Relaxed structures from a DFT study of H2O adsorbed on bare TiC(100)

They can include metastable forms and reference structures, such as a clean host or a free molecule. Learned potentials proposed many of the starting structures, and made any amorphous part.

A slab (C52H2OTi52), relaxed in r2SCAN+rVV10 with the first 52 atoms held:
107
Lattice="11.0156 0 0 0 11.0156 0 0 0 24" pbc="T T F"
C 0 0 5
Ti 2.118 0.424 5
C 4.237 0.847 5
Ti 6.355 1.271 5
C 8.473 1.695 5
Ti 10.592 2.118 5
C 1.695 2.542 5
Ti 3.813 2.966 5
C 5.931 3.389 5
Ti 8.05 3.813 5
C 10.168 4.237 5
Ti 1.271 4.66 5
C 3.389 5.084 5
Ti 5.508 5.508 5
C 7.626 5.931 5
Ti 9.745 6.355 5
C 0.847 6.779 5
Ti 2.966 7.203 5
C 5.084 7.626 5
Ti 7.203 8.05 5
C 9.321 8.473 5
Ti 0.424 8.897 5
C 2.542 9.321 5
Ti 4.66 9.745 5
C 6.779 10.168 5
Ti 8.897 10.592 5
Ti 0 0 7.16
C 2.118 0.424 7.16
Ti 4.237 0.847 7.16
C 6.355 1.271 7.16
Ti 8.473 1.695 7.16
C 10.592 2.118 7.16
Ti 1.695 2.542 7.16
C 3.813 2.966 7.16
Ti 5.931 3.389 7.16
C 8.05 3.813 7.16
Ti 10.168 4.237 7.16
C 1.271 4.66 7.16
Ti 3.389 5.084 7.16
C 5.508 5.508 7.16
Ti 7.626 5.931 7.16
C 9.745 6.355 7.16
Ti 0.847 6.779 7.16
C 2.966 7.203 7.16
Ti 5.084 7.626 7.16
C 7.203 8.05 7.16
Ti 9.321 8.473 7.16
C 0.424 8.897 7.16
Ti 2.542 9.321 7.16
C 4.66 9.745 7.16
Ti 6.779 10.168 7.16
C 8.897 10.592 7.16
C -0.001 -0.001 9.323
Ti 2.118 0.423 9.293
C 4.236 0.847 9.32
Ti 6.355 1.272 9.293
C 8.473 1.696 9.32
Ti 10.591 2.119 9.294
C 1.694 2.542 9.32
Ti 3.813 2.965 9.294
C 5.931 3.389 9.32
Ti 8.051 3.811 9.293
C 10.168 4.236 9.32
Ti 1.271 4.659 9.293
C 3.39 5.084 9.32
Ti 5.506 5.508 9.292
C 7.628 5.934 9.323
Ti 9.744 6.364 9.303
C 0.846 6.779 9.322
Ti 2.967 7.203 9.293
C 5.084 7.626 9.32
Ti 7.212 8.053 9.302
C 9.321 8.473 9.324
Ti 0.416 8.896 9.301
C 2.543 9.321 9.32
Ti 4.659 9.744 9.293
C 6.78 10.167 9.322
Ti 8.899 10.585 9.301
Ti 0.004 0.005 11.399
Ti 4.236 0.848 11.397
Ti 8.473 1.693 11.396
Ti 1.695 2.542 11.398
Ti 5.931 3.388 11.397
Ti 10.169 4.237 11.396
Ti 3.39 5.083 11.397
Ti 7.621 5.924 11.389
Ti 0.855 6.775 11.392
Ti 5.085 7.627 11.396
Ti 2.541 9.321 11.396
Ti 6.773 10.175 11.392
C 2.118 0.424 11.503
C 6.353 1.271 11.503
C 10.593 2.118 11.504
C 3.813 2.965 11.503
C 8.047 3.812 11.503
C 1.273 4.659 11.503
C 5.507 5.505 11.503
C 9.749 6.34 11.515
C 2.966 7.201 11.503
C 7.187 8.048 11.515
Ti 9.328 8.484 11.48
C 0.434 8.898 11.503
C 4.659 9.746 11.503
C 8.894 10.602 11.504
O 9.231 8.336 13.76
H 9.538 7.424 13.858
H 8.271 8.284 13.864

A slab (C52H2OTi52), relaxed in rev-vdW-DF2 with the first 52 atoms held:
107
Lattice="11.0101 0 0 0 11.0101 0 0 0 23.988" pbc="T T F"
C 0 0 4.997
Ti 2.117 0.424 4.997
C 4.235 0.847 4.997
Ti 6.352 1.27 4.997
C 8.469 1.694 4.997
Ti 10.587 2.117 4.997
C 1.694 2.541 4.997
Ti 3.811 2.965 4.997
C 5.928 3.387 4.997
Ti 8.046 3.811 4.997
C 10.163 4.235 4.997
Ti 1.27 4.658 4.997
C 3.387 5.082 4.997
Ti 5.505 5.505 4.997
C 7.622 5.928 4.997
Ti 9.74 6.352 4.997
C 0.847 6.776 4.997
Ti 2.965 7.199 4.997
C 5.082 7.622 4.997
Ti 7.199 8.046 4.997
C 9.316 8.469 4.997
Ti 0.424 8.893 4.997
C 2.541 9.316 4.997
Ti 4.658 9.74 4.997
C 6.776 10.163 4.997
Ti 8.893 10.587 4.997
Ti 0 0 7.156
C 2.117 0.424 7.156
Ti 4.235 0.847 7.156
C 6.352 1.27 7.156
Ti 8.469 1.694 7.156
C 10.587 2.117 7.156
Ti 1.694 2.541 7.156
C 3.811 2.965 7.156
Ti 5.928 3.387 7.156
C 8.046 3.811 7.156
Ti 10.163 4.235 7.156
C 1.27 4.658 7.156
Ti 3.387 5.082 7.156
C 5.505 5.505 7.156
Ti 7.622 5.928 7.156
C 9.74 6.352 7.156
Ti 0.847 6.776 7.156
C 2.965 7.199 7.156
Ti 5.082 7.622 7.156
C 7.199 8.046 7.156
Ti 9.316 8.469 7.156
C 0.424 8.893 7.156
Ti 2.541 9.316 7.156
C 4.658 9.74 7.156
Ti 6.776 10.163 7.156
C 8.893 10.587 7.156
C 0 0 9.313
Ti 2.116 0.425 9.286
C 4.235 0.847 9.313
Ti 6.352 1.271 9.287
C 8.469 1.694 9.313
Ti 10.587 2.117 9.287
C 1.694 2.54 9.313
Ti 3.811 2.963 9.286
C 5.929 3.387 9.313
Ti 8.046 3.812 9.287
C 10.164 4.235 9.315
Ti 1.268 4.665 9.294
C 3.387 5.082 9.314
Ti 5.506 5.505 9.286
C 7.622 5.928 9.312
Ti 9.747 6.353 9.294
C 0.847 6.776 9.318
Ti 2.956 7.196 9.295
C 5.082 7.622 9.313
Ti 7.198 8.045 9.286
C 9.317 8.469 9.314
Ti 0.424 8.884 9.295
C 2.539 9.314 9.315
Ti 4.659 9.739 9.286
C 6.775 10.163 9.313
Ti 8.893 10.587 9.286
Ti -0.001 0 11.388
Ti 4.235 0.848 11.388
Ti 8.469 1.694 11.389
Ti 1.694 2.542 11.388
Ti 5.929 3.387 11.389
Ti 10.16 4.23 11.39
Ti 3.393 5.076 11.383
Ti 7.623 5.929 11.388
Ti 5.081 7.622 11.388
Ti 9.309 8.472 11.384
Ti 2.546 9.323 11.381
Ti 6.775 10.164 11.389
C 2.119 0.424 11.503
C 6.352 1.271 11.503
C 10.586 2.118 11.503
C 3.813 2.964 11.502
C 8.046 3.811 11.503
C 1.274 4.648 11.503
C 5.506 5.503 11.503
C 9.729 6.351 11.503
Ti 0.841 6.766 11.466
C 2.979 7.2 11.514
C 7.199 8.047 11.502
C 0.419 8.907 11.514
C 4.659 9.742 11.503
C 8.891 10.588 11.503
O 0.939 6.91 13.773
H 1.91 6.957 13.876
H 0.634 7.835 13.873

A slab (C52H2OTi52), relaxed in vdW-DF2 with the first 52 atoms held:
107
Lattice="11.2415 0 0 0 11.2415 0 0 0 24.492" pbc="T T F"
C 0 0 5.103
Ti 2.161 0.433 5.103
C 4.324 0.864 5.103
Ti 6.485 1.297 5.103
C 8.647 1.73 5.103
Ti 10.809 2.161 5.103
C 1.73 2.594 5.103
Ti 3.891 3.027 5.103
C 6.053 3.459 5.103
Ti 8.215 3.891 5.103
C 10.376 4.324 5.103
Ti 1.297 4.755 5.103
C 3.459 5.188 5.103
Ti 5.621 5.621 5.103
C 7.782 6.053 5.103
Ti 9.945 6.485 5.103
C 0.864 6.918 5.103
Ti 3.027 7.351 5.103
C 5.188 7.782 5.103
Ti 7.351 8.215 5.103
C 9.512 8.647 5.103
Ti 0.433 9.079 5.103
C 2.594 9.512 5.103
Ti 4.755 9.945 5.103
C 6.918 10.376 5.103
Ti 9.079 10.809 5.103
Ti 0 0 7.307
C 2.161 0.433 7.307
Ti 4.324 0.864 7.307
C 6.485 1.297 7.307
Ti 8.647 1.73 7.307
C 10.809 2.161 7.307
Ti 1.73 2.594 7.307
C 3.891 3.027 7.307
Ti 6.053 3.459 7.307
C 8.215 3.891 7.307
Ti 10.376 4.324 7.307
C 1.297 4.755 7.307
Ti 3.459 5.188 7.307
C 5.621 5.621 7.307
Ti 7.782 6.053 7.307
C 9.945 6.485 7.307
Ti 0.864 6.918 7.307
C 3.027 7.351 7.307
Ti 5.188 7.782 7.307
C 7.351 8.215 7.307
Ti 9.512 8.647 7.307
C 0.433 9.079 7.307
Ti 2.594 9.512 7.307
C 4.755 9.945 7.307
Ti 6.918 10.376 7.307
C 9.079 10.809 7.307
C -0.001 0.001 9.511
Ti 2.16 0.434 9.478
C 4.324 0.865 9.511
Ti 6.486 1.297 9.479
C 8.647 1.729 9.511
Ti 10.81 2.161 9.479
C 1.73 2.593 9.511
Ti 3.891 3.025 9.478
C 6.054 3.459 9.511
Ti 8.215 3.892 9.479
C 10.377 4.324 9.514
Ti 1.294 4.765 9.488
C 3.458 5.19 9.512
Ti 5.622 5.621 9.478
C 7.782 6.053 9.51
Ti 9.954 6.487 9.488
C 0.865 6.918 9.516
Ti 3.016 7.347 9.489
C 5.189 7.782 9.511
Ti 7.348 8.214 9.478
C 9.513 8.647 9.512
Ti 0.434 9.069 9.489
C 2.592 9.51 9.514
Ti 4.757 9.944 9.478
C 6.917 10.377 9.511
Ti 9.08 10.81 9.478
Ti 4.324 0.866 11.62
Ti 8.646 1.728 11.621
Ti 1.729 2.595 11.62
Ti 6.054 3.458 11.62
Ti 10.372 4.317 11.622
Ti 3.466 5.181 11.615
Ti 7.784 6.053 11.62
Ti 5.187 7.781 11.619
Ti 9.503 8.652 11.615
Ti 2.6 9.52 11.613
Ti 6.916 10.377 11.62
Ti -0.001 11.24 11.62
C 2.164 0.433 11.732
C 6.486 1.298 11.731
C 10.808 2.163 11.732
C 3.893 3.027 11.731
C 8.215 3.891 11.731
C 1.301 4.746 11.731
C 5.622 5.619 11.731
C 9.934 6.485 11.731
Ti 0.858 6.908 11.707
C 3.042 7.352 11.743
C 7.35 8.217 11.731
C 0.427 9.094 11.743
C 4.756 9.947 11.731
C 9.077 10.811 11.731
O 0.919 7.012 14.08
H 1.871 7.056 14.284
H 0.577 7.903 14.276

A slab (C52H2OTi52), relaxed in RPBE with the first 52 atoms held:
107
Lattice="11.1137 0 0 0 11.1137 0 0 0 24.2136" pbc="T T F"
C 0 0 5.045
Ti 2.137 0.428 5.045
C 4.275 0.855 5.045
Ti 6.412 1.282 5.045
C 8.548 1.71 5.045
Ti 10.686 2.137 5.045
C 1.71 2.565 5.045
Ti 3.847 2.992 5.045
C 5.984 3.419 5.045
Ti 8.122 3.847 5.045
C 10.258 4.275 5.045
Ti 1.282 4.702 5.045
C 3.419 5.129 5.045
Ti 5.557 5.557 5.045
C 7.694 5.984 5.045
Ti 9.832 6.412 5.045
C 0.855 6.839 5.045
Ti 2.992 7.267 5.045
C 5.129 7.694 5.045
Ti 7.267 8.122 5.045
C 9.404 8.548 5.045
Ti 0.428 8.976 5.045
C 2.565 9.404 5.045
Ti 4.702 9.832 5.045
C 6.839 10.258 5.045
Ti 8.976 10.686 5.045
Ti 0 0 7.224
C 2.137 0.428 7.224
Ti 4.275 0.855 7.224
C 6.412 1.282 7.224
Ti 8.548 1.71 7.224
C 10.686 2.137 7.224
Ti 1.71 2.565 7.224
C 3.847 2.992 7.224
Ti 5.984 3.419 7.224
C 8.122 3.847 7.224
Ti 10.258 4.275 7.224
C 1.282 4.702 7.224
Ti 3.419 5.129 7.224
C 5.557 5.557 7.224
Ti 7.694 5.984 7.224
C 9.832 6.412 7.224
Ti 0.855 6.839 7.224
C 2.992 7.267 7.224
Ti 5.129 7.694 7.224
C 7.267 8.122 7.224
Ti 9.404 8.548 7.224
C 0.428 8.976 7.224
Ti 2.565 9.404 7.224
C 4.702 9.832 7.224
Ti 6.839 10.258 7.224
C 8.976 10.686 7.224
C 0 0 9.4
Ti 2.136 0.429 9.372
C 4.274 0.855 9.4
Ti 6.412 1.283 9.373
C 8.549 1.71 9.4
Ti 10.686 2.137 9.373
C 1.71 2.564 9.4
Ti 3.847 2.991 9.372
C 5.985 3.419 9.4
Ti 8.121 3.847 9.373
C 10.259 4.275 9.403
Ti 1.28 4.709 9.381
C 3.419 5.13 9.402
Ti 5.558 5.557 9.373
C 7.694 5.984 9.4
Ti 9.839 6.412 9.381
C 0.855 6.84 9.41
Ti 2.984 7.264 9.382
C 5.129 7.694 9.4
Ti 7.265 8.121 9.372
C 9.405 8.549 9.402
Ti 0.428 8.968 9.382
C 2.563 9.402 9.403
Ti 4.703 9.831 9.372
C 6.839 10.259 9.4
Ti 8.977 10.687 9.372
Ti -0.001 0 11.491
Ti 4.275 0.856 11.491
Ti 8.548 1.71 11.492
Ti 1.71 2.566 11.491
Ti 5.985 3.419 11.492
Ti 10.255 4.27 11.493
Ti 3.425 5.123 11.487
Ti 7.695 5.984 11.491
Ti 5.129 7.694 11.491
Ti 9.396 8.552 11.487
Ti 2.57 9.411 11.485
Ti 6.838 10.259 11.492
C 2.139 0.428 11.615
C 6.412 1.283 11.615
C 10.685 2.138 11.615
C 3.849 2.992 11.615
C 8.121 3.846 11.615
C 1.286 4.692 11.614
C 5.558 5.555 11.615
C 9.82 6.41 11.614
Ti 0.85 6.831 11.571
C 3.006 7.268 11.626
C 7.266 8.123 11.615
C 0.423 8.99 11.626
C 4.702 9.834 11.615
C 8.974 10.688 11.615
O 0.939 6.975 14.005
H 1.907 7.054 14.095
H 0.621 7.893 14.084
